Relaxed point defects in HgCd2O3 (R-3m)

Each is one defect in a periodic cell, named by the atoms that it adds and removes. Nearby atoms may have rearranged, and its site needn't be the most stable one. Unless it was free, the lattice is the bulk crystal's, which may come from another functional.

One interstitial O atom (Cd50Hg25O76, charge -2), relaxed in r2SCAN:
151
Lattice="-8.5494 -4.936 8.9424 0 9.872 8.9424 -8.5494 4.936 -8.9424" pbc="T T T"
O -8.543 4.939 -6.957
O -10.271 3.941 -4.466
O -6.861 3.934 -4.479
O -8.571 6.896 -4.479
Cd -6.846 1.965 -3.153
Cd -3.422 1.966 -3.159
Cd -5.146 4.899 -3.17
Cd -10.268 7.894 -3.154
Cd -6.876 7.899 -3.17
Cd -8.556 10.859 -3.16
Cd -13.68 1.973 -3.134
Cd -10.265 1.973 -3.134
Cd -11.973 4.93 -3.134
Cd -8.557 4.93 -3.148
O -5.152 2.91 -1.993
O -11.972 2.958 -1.964
O -8.556 2.957 -1.975
O -10.264 5.917 -1.976
O -6.852 5.914 -2.017
O -8.601 8.888 -1.994
Hg -13.676 0 0.017
Hg -10.27 0.003 0.02
Hg -15.387 2.963 0.017
Hg -11.971 2.959 0.03
Hg -8.559 2.964 0.016
Hg -5.123 2.958 -0.003
Hg -1.725 2.958 -0.003
Hg -3.425 5.708 0.016
Hg -13.683 5.912 0.018
Hg -10.26 5.914 0.015
Hg -6.816 5.936 -0.032
Hg -8.547 8.892 -0.003
Hg -5.32 8.981 0.012
Hg -6.847 11.833 -0.004
O -13.666 0.009 2.004
O -10.283 0.013 2.008
O -6.857 0.004 1.985
O -3.426 -0.011 1.981
O -5.146 2.93 1.992
O -1.703 2.929 1.991
O -15.373 2.968 2.004
O -11.97 2.961 2.014
O -8.574 2.968 2.004
O -3.425 5.816 2.046
O -13.68 5.898 2.006
O -10.264 5.901 2.002
O -6.839 5.924 1.958
O -11.974 8.87 1.983
O -8.585 8.887 1.992
O -5.225 8.932 2.042
O -10.272 11.848 1.981
O -6.863 11.868 1.99
Cd -5.138 0.974 3.146
Cd -1.712 0.973 3.144
Cd -6.835 3.956 3.134
Cd -8.54 6.911 3.134
Cd -5.116 6.918 3.086
Cd -10.274 9.871 3.145
Cd -8.561 12.837 3.144
Cd -15.381 0.991 3.164
Cd -11.974 1.015 3.239
Cd -8.566 0.993 3.166
Cd -13.656 3.93 3.238
Cd -10.288 3.933 3.239
Cd -3.424 3.909 3.164
Cd -11.972 6.894 3.163
Cd -6.874 9.886 3.163
O -11.973 -1.031 4.43
O -15.427 4.952 4.43
O -8.513 4.956 4.426
O -8.535 -0.998 4.467
O -5.126 -0.994 4.477
O -3.423 1.946 4.478
O -13.689 1.967 4.498
O -10.252 1.972 4.514
O -6.825 1.959 4.466
O -5.143 4.93 4.475
O -1.705 4.93 4.476
O -11.967 4.952 4.506
O -13.681 7.916 4.466
O -10.264 7.918 4.466
O -6.85 7.888 4.474
O -3.424 7.894 4.458
O -11.973 10.865 4.477
O -8.574 10.869 4.479
O -5.131 10.863 4.475
Cd -8.549 -2.97 5.79
Cd -10.248 -0.034 5.776
Cd -6.839 -0.005 5.799
Cd -8.515 2.963 5.775
Cd -5.127 2.958 5.789
Cd -13.699 5.947 5.775
Cd -6.839 5.922 5.783
Cd -3.423 5.92 5.756
Cd -10.24 5.951 5.774
Cd -15.394 8.887 5.79
Cd -11.972 8.887 5.799
Cd -8.55 8.888 5.789
Cd -5.132 8.88 5.757
Cd -1.713 8.881 5.757
Cd -11.962 2.957 6.276
O -10.244 -2.024 6.949
O -11.974 0.718 6.922
O -8.541 0.976 6.936
O -6.791 3.952 6.95
O -3.423 3.951 6.948
O -13.906 4.072 6.919
O -10.024 4.084 6.925
O -15.42 6.945 6.947
O -11.972 6.922 6.936
O -8.521 6.949 6.949
O -5.119 6.913 6.946
O -1.726 6.913 6.946
O -6.836 9.864 6.95
O -3.423 9.851 6.946
O -6.839 -1.979 6.968
O -5.129 0.981 6.969
O -13.681 9.873 6.968
O -10.263 9.873 6.971
O -11.964 2.963 8.591
Hg -8.581 1.003 8.922
Hg -3.424 3.942 8.936
Hg -6.847 3.956 8.941
Hg -11.971 6.875 8.922
Hg -8.548 6.9 8.94
Hg -5.126 6.911 8.932
Hg -1.722 6.911 8.931
Hg -6.845 9.869 8.937
Hg -3.424 9.859 8.931
Hg -0.003 9.869 8.938
Hg -10.067 4.053 8.961
O -8.559 0.988 10.91
O -6.812 3.949 10.936
O -11.974 6.9 10.91
O -8.536 6.934 10.935
O -5.128 6.912 10.924
O -10.172 3.998 10.99
Cd -10.284 1.982 12.03
Cd -11.974 4.908 12.03
Cd -8.563 -0.982 12.078
Cd -6.856 1.973 12.08
Cd -5.124 4.935 12.089
Cd -8.522 4.951 12.107
Cd -13.68 7.881 12.077
Cd -10.269 7.883 12.079
Cd -6.838 7.902 12.089
Cd -3.425 7.894 12.094
O -8.546 2.952 13.419
O -10.265 5.929 13.419
O -6.823 5.933 13.422
O -8.558 4.928 15.892

One Cd vacancy (Cd49Hg25O75, charge -2), loosely relaxed in r2SCAN:
149
Lattice="-8.5494 -4.936 8.9424 0 9.872 8.9424 -8.5494 4.936 -8.9424" pbc="T T T"
Hg -8.552 4.935 -8.92
O -8.552 4.934 -6.931
O -10.405 3.866 -4.555
O -6.7 3.865 -4.556
O -8.553 7.074 -4.558
Cd -13.676 1.978 -3.171
Cd -3.43 1.978 -3.17
Cd -8.553 10.85 -3.171
Cd -10.243 2.047 -3.139
Cd -6.864 2.048 -3.14
Cd -11.899 4.916 -3.139
Cd -5.208 4.917 -3.138
Cd -10.208 7.841 -3.14
Cd -6.897 7.84 -3.139
O -12.008 2.941 -1.972
O -5.099 2.941 -1.972
O -8.553 8.923 -1.972
O -8.554 2.787 -1.908
O -10.41 6.007 -1.91
O -6.7 6.005 -1.909
Hg -13.701 0.026 -0.012
Hg -10.273 0.016 -0.014
Hg -6.831 0.016 -0.015
Hg -3.404 0.026 -0.011
Hg -15.378 2.931 -0.012
Hg -8.55 2.929 0.048
Hg -1.727 2.93 -0.011
Hg -11.976 2.958 0.016
Hg -5.127 2.958 0.015
Hg -13.672 5.903 -0.013
Hg -10.288 5.939 0.047
Hg -6.815 5.937 0.045
Hg -3.433 5.901 -0.014
Hg -11.952 8.885 -0.014
Hg -8.551 8.889 0.015
Hg -5.155 8.885 -0.014
Hg -10.229 11.848 -0.011
Hg -6.876 11.849 -0.012
O -13.699 0.032 1.972
O -10.265 0.01 1.976
O -6.84 0.01 1.975
O -3.405 0.032 1.972
O -15.372 2.929 1.972
O -1.731 2.929 1.972
O -11.969 2.962 2.003
O -8.552 2.98 2.047
O -5.135 2.962 2.003
O -13.673 5.913 1.977
O -10.244 5.911 2.046
O -6.859 5.912 2.044
O -3.431 5.913 1.977
O -11.961 8.88 1.976
O -8.552 8.88 2.003
O -5.143 8.881 1.976
O -10.224 11.844 1.972
O -6.879 11.844 1.972
Cd -11.993 0.98 3.157
Cd -8.552 0.994 3.151
Cd -5.112 0.98 3.157
Cd -13.697 3.932 3.157
Cd -10.267 3.944 3.172
Cd -6.838 3.945 3.17
Cd -3.407 3.932 3.157
Cd -11.964 6.905 3.152
Cd -8.552 6.914 3.17
Cd -5.139 6.905 3.151
Cd -10.257 9.891 3.157
Cd -6.848 9.891 3.157
Cd -15.442 0.956 3.26
Cd -1.662 0.956 3.26
Cd -8.552 12.891 3.26
O -11.941 -0.991 4.463
O -8.552 -0.988 4.459
O -5.164 -0.99 4.462
O -13.678 1.975 4.468
O -10.268 1.971 4.483
O -6.837 1.972 4.482
O -3.426 1.975 4.468
O -11.976 4.931 4.483
O -8.552 4.935 4.518
O -5.129 4.931 4.481
O -15.378 4.963 4.463
O -1.726 4.963 4.462
O -13.682 7.897 4.459
O -10.26 7.902 4.482
O -6.843 7.901 4.481
O -3.422 7.896 4.459
O -11.99 10.832 4.462
O -5.115 10.832 4.463
O -8.552 10.854 4.468
Cd -8.552 -2.969 5.79
Cd -10.271 -0.009 5.784
Cd -6.834 -0.009 5.783
Cd -12.002 2.944 5.799
Cd -5.103 2.944 5.797
Cd -8.552 2.957 5.789
Cd -13.694 5.919 5.784
Cd -10.266 5.925 5.789
Cd -6.839 5.925 5.789
Cd -3.411 5.919 5.783
Cd -15.398 8.887 5.79
Cd -11.975 8.896 5.783
Cd -8.552 8.918 5.797
Cd -5.13 8.896 5.783
Cd -1.707 8.887 5.791
O -10.257 -1.987 6.942
O -6.848 -1.987 6.942
O -11.967 0.963 6.942
O -8.553 0.978 6.942
O -5.14 0.963 6.941
O -13.7 3.964 6.941
O -3.406 3.965 6.94
O -15.4 6.92 6.942
O -11.98 6.913 6.942
O -5.125 6.914 6.942
O -1.705 6.92 6.942
O -13.695 9.872 6.941
O -10.287 9.876 6.941
O -6.819 9.876 6.94
O -3.409 9.873 6.942
O -10.275 3.941 6.957
O -6.83 3.941 6.957
O -8.553 6.924 6.957
Hg -8.553 0.975 8.927
Hg -10.274 3.941 8.941
Hg -6.831 3.941 8.941
Hg -11.981 6.914 8.927
Hg -8.552 6.923 8.941
Hg -5.123 6.915 8.927
O -8.552 1 10.912
O -10.266 3.945 10.927
O -6.839 3.945 10.927
O -11.96 6.903 10.912
O -8.553 6.912 10.927
O -5.144 6.902 10.912
Cd -8.552 -0.974 12.048
Cd -13.67 7.89 12.049
Cd -3.434 7.889 12.047
Cd -10.272 1.967 12.088
Cd -6.832 1.966 12.088
Cd -11.982 4.929 12.088
Cd -8.552 4.934 12.086
Cd -5.122 4.929 12.087
Cd -10.263 7.908 12.088
Cd -6.842 7.908 12.087
O -8.552 2.97 13.4
O -10.254 5.917 13.4
O -6.851 5.917 13.4
O -8.552 4.935 15.914
